Relaxed structures: P-4m2 AlInP2(100) [zincblende (110)] on Fd-3m Si(100)

2 cells of AlInP2(100) on 3 of Si(100), with [010] along [011]; the film is strained by +1.3% and −4.0% in the plane and +0.5% along its normal. The learned potential PET-MAD placed the film on the substrate, for up to three pairs of terminations. DFT then relaxed up to 6 Å on each side of the interface, with the rest of the substrate held and the rest of the film rigid, and the same atoms of each slab alone.

The strained slab of P-4m2 AlInP2(100) [zincblende (110)] alone (10 Al, 10 In and 20 P atoms), relaxed in r2SCAN+rVV10:
40
Lattice="3.8403 0 0 0 11.5209 0 0 0 32" pbc="T T F"
P 2.005 2.304 6.743
P 2.006 8.065 6.744
In 0.085 0.899 7.338
In 0.086 6.66 7.338
Al 2.006 3.373 8.851
P 0.086 4.737 8.913
Al 2.006 9.134 8.852
P 0.086 10.498 8.913
In 0.086 0.505 10.949
P 2.006 2.128 10.913
In 0.085 6.265 10.948
P 2.005 7.888 10.914
Al 2.004 3.376 12.937
P 0.085 4.724 12.938
Al 2.004 9.137 12.937
P 0.085 10.485 12.938
In 0.082 0.492 14.947
P 2.004 2.109 14.947
In 0.082 6.252 14.947
P 2.004 7.869 14.947
Al 2.004 3.376 16.956
P 0.085 4.724 16.957
Al 2.004 9.137 16.956
P 0.085 10.485 16.957
In 0.082 0.492 18.966
P 2.004 2.109 18.967
In 0.082 6.252 18.966
P 2.004 7.869 18.967
Al 2.007 3.4 20.944
Al 2.007 9.161 20.944
P 0.087 4.76 21.01
P 0.087 10.52 21.01
P 2.011 2.086 22.924
P 2.011 7.846 22.924
In 0.092 0.477 23.11
In 0.092 6.238 23.11
Al 2.007 3.767 24.54
Al 2.007 9.527 24.54
P 0.088 4.838 25.249
P 0.088 10.598 25.249

The interface (10 Al, 6 H, 10 In, 20 P and 51 Si atoms), relaxed in r2SCAN+rVV10:
97
Lattice="3.8403 0 0 0 11.5209 0 0 0 57.6" pbc="T T F"
H 1.923 1.66 7.256
H 1.923 5.5 7.256
H 1.923 9.34 7.256
H 1.915 3.691 8.406
H 1.915 7.531 8.406
H 1.915 11.371 8.406
Si 1.92 2.223 8.63
Si 1.92 6.063 8.63
Si 1.92 9.904 8.63
Si 3.839 1.896 9.921
Si 3.839 5.736 9.921
Si 3.839 9.576 9.921
Si 0 3.818 11.278
Si 0 7.658 11.278
Si 0 11.498 11.278
Si 1.92 0.002 12.634
Si 1.92 3.842 12.634
Si 1.92 7.683 12.634
Si 1.92 1.92 13.988
Si 1.92 5.76 13.988
Si 1.92 9.601 13.988
Si 0 1.92 15.346
Si 0 5.76 15.346
Si 0 9.601 15.346
Si 0 0 16.704
Si 0 3.84 16.704
Si 0 7.681 16.704
Si 1.92 0 18.062
Si 1.92 3.84 18.062
Si 1.92 7.681 18.062
Si 1.92 1.92 19.419
Si 1.92 5.76 19.419
Si 1.92 9.601 19.419
Si 0 1.92 20.777
Si 0 5.76 20.777
Si 0 9.601 20.777
Si 0 0 22.135
Si 0 3.84 22.135
Si 0 7.681 22.135
Si 1.92 0 23.493
Si 1.92 3.84 23.493
Si 1.92 7.681 23.493
Si 1.92 1.92 24.85
Si 1.92 5.76 24.85
Si 1.92 9.601 24.85
Si 0.019 1.894 26.239
Si 3.821 5.79 26.206
Si 0.002 9.586 26.194
Si 0.025 3.867 27.537
Si 3.645 7.708 27.59
Si 0.166 11.455 27.591
Si 1.952 3.953 28.898
Si 1.677 7.759 28.987
Si 2.124 11.407 28.981
Si 2.139 1.945 30.022
Si 1.979 5.815 30.34
Si 1.477 9.678 30.536
Al 0.216 6.565 31.99
Al 0.439 0.068 32.183
P 2.337 1.549 32.186
P 2.188 8.188 32.154
In 2.197 3.496 33.955
P 0.269 5.159 33.987
In 2.251 9.267 34.394
P 0.33 10.825 34.394
P 2.22 2.08 36.104
Al 0.29 6.286 36.132
Al 0.303 0.722 36.236
P 2.213 7.623 36.245
In 2.216 3.491 38.193
P 0.297 5.109 38.193
In 2.216 9.252 38.193
P 0.297 10.869 38.193
Al 0.297 0.616 40.202
P 2.218 1.964 40.203
Al 0.297 6.376 40.202
P 2.218 7.724 40.203
In 2.216 3.491 42.212
P 0.297 5.109 42.213
In 2.216 9.252 42.212
P 0.297 10.869 42.213
Al 0.297 0.616 44.222
P 2.218 1.964 44.223
Al 0.297 6.376 44.222
P 2.218 7.724 44.223
In 2.22 3.514 46.194
P 0.3 5.137 46.249
In 2.22 9.274 46.194
P 0.3 10.897 46.249
P 2.225 1.992 48.235
P 2.225 7.752 48.235
Al 0.304 0.639 48.3
Al 0.304 6.4 48.3
In 2.219 3.923 49.794
In 2.219 9.684 49.794
P 0.301 5.316 50.406
P 0.301 11.076 50.406

The strained slab of P-4m2 AlInP2(100) [zincblende (110)] alone (10 Al, 10 In and 20 P atoms), relaxed in r2SCAN+rVV10:
40
Lattice="3.8403 0 0 0 11.5209 0 0 0 32" pbc="T T F"
P 2.22 2.075 6.725
P 2.22 7.835 6.725
Al 0.3 1 7.448
Al 0.3 6.76 7.448
In 2.22 3.46 8.875
In 2.22 9.22 8.875
P 0.3 5.075 9.063
P 0.3 10.835 9.063
P 2.218 1.992 10.982
P 2.218 7.753 10.982
Al 0.298 0.624 11.053
Al 0.298 6.384 11.053
In 2.215 3.48 13.034
P 0.296 5.097 13.035
In 2.215 9.24 13.034
P 0.296 10.857 13.035
Al 0.296 0.604 15.044
P 2.217 1.952 15.045
Al 0.296 6.364 15.044
P 2.217 7.712 15.045
In 2.215 3.48 17.054
P 0.296 5.097 17.054
In 2.215 9.24 17.054
P 0.296 10.857 17.054
Al 0.296 0.604 19.063
P 2.217 1.952 19.064
Al 0.296 6.364 19.063
P 2.217 7.712 19.064
In 2.219 3.502 21.035
In 2.219 9.262 21.035
P 0.299 5.125 21.091
P 0.299 10.885 21.091
Al 0.303 0.627 23.142
P 2.223 1.98 23.076
Al 0.303 6.388 23.142
P 2.223 7.74 23.076
In 2.218 3.911 24.635
In 2.218 9.672 24.635
P 0.3 5.304 25.247
P 0.3 11.065 25.247
